Relaxed structures from a DFT study of Ti on Ga's site at the I1 stacking fault on (0001) in GaN (P63mc)

They can include metastable forms and reference structures, such as a clean host or a free molecule. Learned potentials proposed many of the starting structures, and made any amorphous part.

A guest at one site (Ga107N108Ti, charge +1), relaxed in r2SCAN:
216
Lattice="9.551 -5.5143 0 0 11.0286 0 -1.5918 0.9191 23.3344" pbc="T T T"
Ga 7.954 -2.755 0.005
Ga 3.183 -0.026 0.006
Ga 6.371 -0.003 0.006
Ga 9.546 0.003 0.005
Ga 1.569 2.77 0.006
Ga 4.797 2.77 0.006
Ga 7.964 2.759 0.005
Ga 3.183 5.518 0.006
Ga 6.372 5.517 0.005
Ga 9.547 5.512 0.006
Ga 1.591 8.265 0.005
Ga 4.776 8.265 0.005
N 4.775 -2.757 1.949
N 7.959 -2.758 1.949
N -0.001 0 1.949
N 3.183 0.003 1.942
N 6.367 0 1.949
N 1.594 2.755 1.942
N 4.772 2.755 1.942
N 7.958 2.757 1.949
N 0 5.514 1.949
N 3.183 5.514 1.949
N 6.367 5.514 1.949
N 1.591 8.272 1.949
Ga 6.367 -3.677 2.598
Ga 4.777 -0.92 2.597
Ga 7.96 -0.92 2.598
Ga -0.002 1.836 2.597
Ga 3.183 1.838 2.596
Ga 6.369 1.836 2.597
Ga 1.592 4.597 2.597
Ga 4.775 4.597 2.597
Ga 7.958 4.594 2.598
Ga 0 7.352 2.598
Ga 3.183 7.353 2.598
Ga 1.589 10.108 2.597
N 6.367 -3.676 4.543
N 1.592 -0.919 4.541
N 4.774 -0.919 4.541
N 7.959 -0.919 4.543
N 0.001 1.838 4.541
N 3.183 1.838 4.54
N 6.366 1.838 4.541
N 1.591 4.594 4.541
N 4.775 4.594 4.541
N 7.959 4.595 4.543
N 0 7.352 4.543
N 3.183 7.352 4.543
Ga 4.775 -2.757 5.188
Ga 7.959 -2.757 5.188
Ga 0 0 5.187
Ga 3.183 0 5.188
Ga 6.367 0 5.187
Ga 1.591 2.757 5.188
Ga 4.775 2.757 5.188
Ga 7.959 2.757 5.188
Ga 0 5.514 5.188
Ga 3.183 5.514 5.187
Ga 6.367 5.514 5.188
Ga 1.592 8.271 5.188
N 4.775 -2.757 7.136
N 7.959 -2.758 7.136
N 0 0 7.136
N 3.183 0 7.136
N 6.367 0 7.136
N 1.592 2.757 7.136
N 4.775 2.757 7.136
N 7.959 2.757 7.136
N 0 5.514 7.136
N 3.183 5.514 7.136
N 6.367 5.514 7.136
N 1.591 8.272 7.136
Ga 6.367 -3.676 7.777
Ga 1.591 -0.919 7.778
Ga 4.775 -0.919 7.777
Ga 7.959 -0.919 7.777
Ga 0 1.838 7.778
Ga 3.183 1.838 7.778
Ga 6.367 1.838 7.777
Ga 1.592 4.595 7.778
Ga 4.775 4.595 7.778
Ga 7.959 4.595 7.777
Ga 0 7.352 7.777
Ga 3.183 7.352 7.777
N 6.367 -3.676 9.729
N 1.592 -0.919 9.73
N 4.775 -0.919 9.73
N 7.959 -0.919 9.729
N 0 1.838 9.73
N 3.183 1.838 9.73
N 6.367 1.838 9.73
N 1.592 4.595 9.73
N 4.775 4.595 9.73
N 7.959 4.595 9.729
N 0 7.352 9.729
N 3.183 7.352 9.729
Ga 4.775 -2.757 10.364
Ga 7.959 -2.757 10.365
Ga 0 0 10.365
Ga 3.183 0 10.365
Ga 6.367 0 10.364
Ga 1.592 2.757 10.366
Ga 4.775 2.757 10.365
Ga 7.959 2.757 10.364
Ga 0 5.514 10.365
Ga 3.183 5.514 10.365
Ga 6.367 5.514 10.364
Ga 1.592 8.271 10.364
N 4.775 -2.757 12.322
N 7.959 -2.757 12.323
N 0 0 12.323
N 3.183 0 12.323
N 6.367 0 12.322
N 1.592 2.757 12.324
N 4.775 2.757 12.323
N 7.959 2.757 12.322
N 0 5.514 12.323
N 3.183 5.514 12.323
N 6.367 5.514 12.322
N 1.592 8.271 12.322
Ga 7.959 -4.596 12.957
Ga 3.183 -1.839 12.957
Ga 6.367 -1.838 12.957
Ga 1.592 0.918 12.958
Ga 4.775 0.919 12.957
Ga 7.959 0.919 12.957
Ga -0.001 3.676 12.958
Ga 3.184 3.676 12.958
Ga 6.367 3.676 12.957
Ga 1.592 6.433 12.957
Ga 4.776 6.433 12.957
Ga 0 9.19 12.957
N 7.958 -4.596 14.916
N 3.184 -1.839 14.916
N 6.367 -1.839 14.916
N 1.592 0.918 14.92
N 4.776 0.918 14.916
N 7.959 0.919 14.916
N -0.001 3.676 14.92
N 3.184 3.676 14.92
N 6.367 3.676 14.916
N 1.592 6.434 14.916
N 4.775 6.433 14.916
N 0 9.19 14.916
Ga 4.775 -2.757 15.546
Ga 7.956 -2.759 15.544
Ga 3.186 -0.002 15.544
Ga 6.368 -0.001 15.546
Ga 1.592 2.757 15.541
Ga 4.778 2.756 15.544
Ga 7.959 2.757 15.546
Ga -0.001 5.517 15.544
Ga 3.184 5.517 15.544
Ga 6.366 5.513 15.546
Ga 1.592 8.272 15.546
Ga -0.003 11.027 15.544
N 4.775 -2.758 17.505
N 7.957 -2.758 17.508
N 3.185 -0.002 17.508
N 6.367 0 17.505
N 1.592 2.757 17.517
N 4.777 2.756 17.508
N 7.959 2.757 17.505
N 0 5.516 17.508
N 3.184 5.516 17.508
N 6.367 5.514 17.505
N 1.592 8.271 17.505
N -0.002 11.027 17.508
Ga 6.364 -1.837 18.137
Ga 1.592 0.907 18.111
Ga 4.778 0.917 18.138
Ga 7.956 0.921 18.137
Ga -0.01 3.681 18.111
Ga 3.193 3.681 18.111
Ga 6.371 3.677 18.137
Ga 1.592 6.436 18.138
Ga 4.778 6.435 18.137
Ga 7.956 6.431 18.138
Ga -0.001 9.186 18.137
Ga 3.184 9.186 18.137
N 6.367 -1.838 20.095
N 1.591 0.927 20.103
N 4.777 0.918 20.096
N 7.958 0.919 20.095
N 0.007 3.671 20.103
N 3.176 3.671 20.103
N 6.367 3.676 20.095
N 1.592 6.435 20.096
N 4.776 6.433 20.095
N 7.957 6.432 20.096
N 0 9.189 20.095
N 3.183 9.19 20.095
Ga 4.775 -2.758 20.74
Ga 7.931 -2.77 20.745
Ga 3.208 -0.019 20.745
Ga 6.371 -0.003 20.741
Ga 4.803 2.745 20.745
Ti 1.592 2.757 20.714
Ga 7.959 2.757 20.74
Ga -0.004 5.544 20.745
Ga 3.187 5.544 20.745
Ga 6.363 5.511 20.741
Ga 1.592 8.276 20.741
Ga -0.025 11.01 20.745
N 1.592 2.757 22.642
N 4.775 -2.758 22.688
N 7.957 -2.758 22.688
N 3.185 -0.002 22.688
N 6.367 0 22.689
N 4.777 2.756 22.688
N 7.959 2.757 22.688
N -0.001 5.516 22.688
N 3.184 5.516 22.688
N 6.367 5.514 22.689
N 1.591 8.271 22.689
N -0.002 11.027 22.688

A guest at one site (Ga107N108Ti, charge +1), relaxed in r2SCAN:
216
Lattice="9.551 -5.5143 0 0 11.0286 0 -1.5918 0.9191 23.3344" pbc="T T T"
Ga 4.771 -2.755 -0.002
Ga 7.935 -2.739 0.003
Ga 3.211 0.012 0.003
Ga 7.955 2.727 0.003
Ga 1.616 2.775 0.003
Ga 4.779 2.759 -0.002
Ga 0 5.509 -0.002
Ga 6.339 5.526 0.003
Ga 1.595 8.241 0.003
N 4.775 -2.757 1.946
N 7.957 -2.756 1.946
N 0 0 1.9
N 3.185 0 1.946
N 6.367 0 1.945
N 1.593 2.758 1.946
N 4.775 2.757 1.946
N 7.959 2.755 1.946
N 0 5.514 1.946
N 3.183 5.514 1.945
N 6.365 5.515 1.946
N 1.592 8.269 1.946
Ga 6.363 -3.674 2.598
Ga 1.614 -0.932 2.598
Ga 4.78 -0.922 2.597
Ga 7.958 -0.914 2.597
Ga 3.187 1.84 2.598
Ga 6.363 1.834 2.597
Ga 0 1.863 2.598
Ga 1.592 4.601 2.597
Ga 4.77 4.593 2.597
Ga 7.937 4.582 2.598
Ga 0 7.348 2.598
Ga 3.188 7.349 2.597
N 6.367 -3.676 4.541
N 1.589 -0.918 4.534
N 4.775 -0.919 4.541
N 7.959 -0.92 4.541
N 0 1.835 4.534
N 3.184 1.838 4.541
N 6.367 1.838 4.541
N 1.592 4.595 4.541
N 4.776 4.595 4.541
N 7.962 4.597 4.534
N 0 7.352 4.541
N 3.183 7.352 4.541
Ga 4.774 -2.757 5.19
Ga 7.957 -2.757 5.189
Ga 0 0 5.189
Ga 3.185 0.001 5.189
Ga 6.367 0 5.19
Ga 1.594 2.758 5.189
Ga 4.776 2.757 5.19
Ga 7.959 2.755 5.189
Ga 0 5.513 5.19
Ga 3.183 5.514 5.19
Ga 6.365 5.515 5.189
Ga 1.591 8.269 5.189
N 4.776 -2.758 7.135
N 7.96 -2.758 7.133
N 0 0 7.132
N 3.182 -0.001 7.133
N 6.367 0 7.135
N 1.591 2.756 7.133
N 4.775 2.757 7.135
N 7.959 2.758 7.133
N 0 5.514 7.135
N 3.183 5.514 7.135
N 6.368 5.514 7.133
N 1.592 8.272 7.133
Ga 6.367 -3.677 7.78
Ga 1.591 -0.919 7.78
Ga 4.775 -0.919 7.78
Ga 7.959 -0.919 7.78
Ga 0 1.838 7.78
Ga 3.183 1.838 7.78
Ga 6.367 1.838 7.78
Ga 1.591 4.595 7.78
Ga 4.775 4.595 7.78
Ga 7.959 4.595 7.78
Ga 0 7.352 7.78
Ga 3.183 7.352 7.78
N 6.367 -3.677 9.728
N 1.591 -0.919 9.729
N 4.775 -0.919 9.729
N 7.959 -0.92 9.729
N 0 1.838 9.729
N 3.183 1.838 9.728
N 6.367 1.838 9.729
N 1.592 4.595 9.729
N 4.776 4.595 9.729
N 7.959 4.595 9.729
N 0 7.352 9.728
N 3.183 7.352 9.729
Ga 4.775 -2.757 10.368
Ga 7.959 -2.758 10.368
Ga 0 0 10.369
Ga 3.183 0 10.368
Ga 6.367 0 10.368
Ga 1.592 2.757 10.368
Ga 4.775 2.757 10.368
Ga 7.959 2.757 10.368
Ga 0 5.514 10.368
Ga 3.184 5.514 10.368
Ga 6.367 5.514 10.368
Ga 1.591 8.271 10.368
N 4.775 -2.757 12.322
N 7.959 -2.758 12.322
N 0 0 12.323
N 3.183 0 12.322
N 6.367 0 12.322
N 1.591 2.757 12.322
N 4.775 2.757 12.322
N 7.959 2.757 12.322
N 0 5.514 12.322
N 3.184 5.514 12.322
N 6.367 5.514 12.322
N 1.591 8.271 12.322
Ga 7.959 -4.596 12.962
Ga 3.183 -1.838 12.961
Ga 6.367 -1.838 12.961
Ga 1.591 0.919 12.962
Ga 4.775 0.919 12.961
Ga 7.959 0.919 12.961
Ga 0 3.676 12.962
Ga 3.183 3.676 12.961
Ga 6.367 3.676 12.962
Ga 1.592 6.433 12.961
Ga 4.775 6.433 12.961
Ga 0 9.19 12.962
N 7.959 -4.596 14.919
N 3.183 -1.838 14.916
N 6.367 -1.839 14.917
N 1.591 0.919 14.917
N 4.775 0.919 14.916
N 7.959 0.919 14.916
N -0.001 3.676 14.917
N 3.183 3.676 14.916
N 6.367 3.676 14.917
N 1.591 6.433 14.916
N 4.775 6.433 14.917
N 0 9.19 14.917
Ga 4.775 -2.757 15.549
Ga 7.959 -2.757 15.55
Ga 0 0 15.55
Ga 3.184 0 15.549
Ga 6.367 0 15.549
Ga 1.592 2.757 15.549
Ga 4.775 2.757 15.549
Ga 7.959 2.757 15.549
Ga 0 5.514 15.549
Ga 3.183 5.514 15.549
Ga 6.367 5.514 15.55
Ga 1.592 8.271 15.549
N 4.775 -2.757 17.508
N 7.959 -2.757 17.511
N 0 0 17.512
N 3.184 0 17.507
N 6.367 0 17.507
N 1.592 2.757 17.508
N 4.775 2.757 17.507
N 7.959 2.756 17.508
N 0 5.514 17.507
N 3.183 5.514 17.507
N 6.367 5.514 17.512
N 1.592 8.271 17.507
Ga 7.959 -4.596 18.133
Ga 3.183 -1.838 18.138
Ga 6.365 -1.837 18.136
Ga 1.594 0.92 18.136
Ga 4.775 0.919 18.138
Ga 7.959 0.918 18.138
Ga 0.002 3.678 18.136
Ga 3.184 3.676 18.138
Ga 6.367 3.673 18.136
Ga 1.592 6.433 18.138
Ga 4.773 6.434 18.136
Ga 0 9.187 18.135
N 7.959 -4.596 20.109
N 3.183 -1.838 20.097
N 6.366 -1.837 20.1
N 1.593 0.919 20.1
N 4.775 0.919 20.097
N 7.959 0.919 20.097
N 0.001 3.677 20.1
N 3.183 3.676 20.097
N 6.367 3.674 20.1
N 1.592 6.433 20.097
N 4.773 6.434 20.1
N 0 9.188 20.1
Ga 4.772 -2.756 20.73
Ga 7.959 -2.746 20.703
Ga 0.009 -0.006 20.703
Ga 3.187 -0.002 20.729
Ga 6.367 0.004 20.729
Ga 1.595 2.759 20.73
Ga 4.772 2.755 20.729
Ga 7.959 2.753 20.73
Ga 0 5.518 20.729
Ga 3.18 5.512 20.729
Ga 6.357 5.508 20.703
Ga 1.595 8.269 20.729
N 4.774 -2.756 22.688
N 7.959 -2.766 22.695
N -0.008 0.004 22.695
N 3.184 -0.001 22.687
N 6.367 0 22.687
N 1.593 2.758 22.688
N 4.775 2.757 22.687
N 7.959 2.755 22.688
N -0.001 5.515 22.687
N 3.183 5.513 22.687
N 6.375 5.518 22.695
N 1.592 8.271 22.687
Ti 7.959 -4.596 23.306
Ga 4.775 0.919 23.332
Ga 1.592 6.433 23.332
